Relaxed crystal structures

K2UF6 (P-62m), relaxed in r2SCAN:
{"group": "P-62m", "cell": {"a": 6.547, "c": 3.707}, "sites": [["U", "1a", 0, 0, 0], ["K", "2d", "1/3", "2/3", 0.5], ["F", "3f", 0.6539, 0, 0], ["F", "3g", 0.2272, 0, 0.5]]}

KFe2F6 (P4/mmm), relaxed in r2SCAN:
{"group": "P4/mmm", "cell": {"a": 3.993, "c": 7.948}, "sites": [["K", "1a", 0, 0, 0], ["Fe", "2h", 0.5, 0.5, 0.2595], ["F", "1c", 0.5, 0.5, 0], ["F", "1d", 0.5, 0.5, 0.5], ["F", "4i", 0, 0.5, 0.2359]]}

KFe2F6 (P4/nmm), relaxed in r2SCAN+U:
{"group": "P4/nmm", "origin": 2, "cell": {"a": 5.687, "c": 7.97}, "sites": [["K", "2a", 0.75, 0.25, 0], ["Fe", "2c", 0.25, 0.25, 0.2566], ["Fe", "2c", 0.25, 0.25, 0.7387], ["F", "2c", 0.25, 0.25, -0.0015], ["F", "2c", 0.25, 0.25, 0.494], ["F", "8j", 0.0101, 0.0101, 0.2343]]}

KCr2F6 (Cmcm), relaxed in r2SCAN:
{"group": "Cmcm", "cell": {"a": 5.432, "b": 16.179, "c": 5.559}, "sites": [["K", "4c", 0, 0.7483, 0.25], ["Cr", "4c", 0, 0.3854, 0.25], ["Cr", "4c", 0, 0.1105, 0.25], ["F", "4c", 0, 0.2624, 0.25], ["F", "4c", 0, 0.4963, 0.25], ["F", "16h", 0.2531, 0.3753, 0.0052]]}

KCr2F6 (P4/mmm), relaxed in r2SCAN:
{"group": "P4/mmm", "cell": {"a": 3.965, "c": 8.009}, "sites": [["K", "1a", 0, 0, 0], ["Cr", "2h", 0.5, 0.5, 0.2585], ["F", "1c", 0.5, 0.5, 0], ["F", "1d", 0.5, 0.5, 0.5], ["F", "4i", 0, 0.5, 0.2391]]}

KFe2F6 (Cmmm), relaxed in r2SCAN:
{"group": "Cmmm", "cell": {"a": 5.561, "b": 5.661, "c": 8.02}, "sites": [["K", "2a", 0, 0, 0], ["Fe", "4l", 0, 0.5, 0.2611], ["F", "2b", 0.5, 0, 0], ["F", "2c", 0.5, 0, 0.5], ["F", "8m", 0.25, 0.25, 0.2379]]}

RbAg2F6 (Aea2), relaxed in r2SCAN:
{"group": "Aea2", "cell": {"a": 5.899, "b": 5.95, "c": 16.359}, "sites": [["Rb", "4a", 0, 0, 0.5], ["Ag", "4a", 0, 0, 0.1429], ["Ag", "4a", 0, 0, 0.8603], ["F", "4a", 0, 0, 0.0209], ["F", "4a", 0, 0, 0.2593], ["F", "8b", 0.2801, 0.1688, 0.1398], ["F", "8b", 0.2496, 0.2504, 0.8779]]}

CsAg2F6 (Aea2), relaxed in r2SCAN:
{"group": "Aea2", "cell": {"a": 6.01, "b": 6.01, "c": 16.906}, "sites": [["Cs", "4a", 0, 0, 0.5], ["Ag", "4a", 0, 0, 0.1393], ["Ag", "4a", 0, 0, 0.8547], ["F", "4a", 0, 0, 0.0209], ["F", "4a", 0, 0, 0.252], ["F", "8b", 0.228, 0.2279, 0.1362], ["F", "8b", 0.2499, 0.25, 0.8688]]}

KAg2F6 (Aea2), relaxed in r2SCAN:
{"group": "Aea2", "cell": {"a": 5.844, "b": 5.889, "c": 15.993}, "sites": [["K", "4a", 0, 0, 0.5], ["Ag", "4a", 0, 0, 0.1457], ["Ag", "4a", 0, 0, 0.8636], ["F", "4a", 0, 0, 0.0219], ["F", "4a", 0, 0, 0.2648], ["F", "8b", 0.2971, 0.144, 0.1419], ["F", "8b", 0.2496, 0.2504, 0.8851]]}
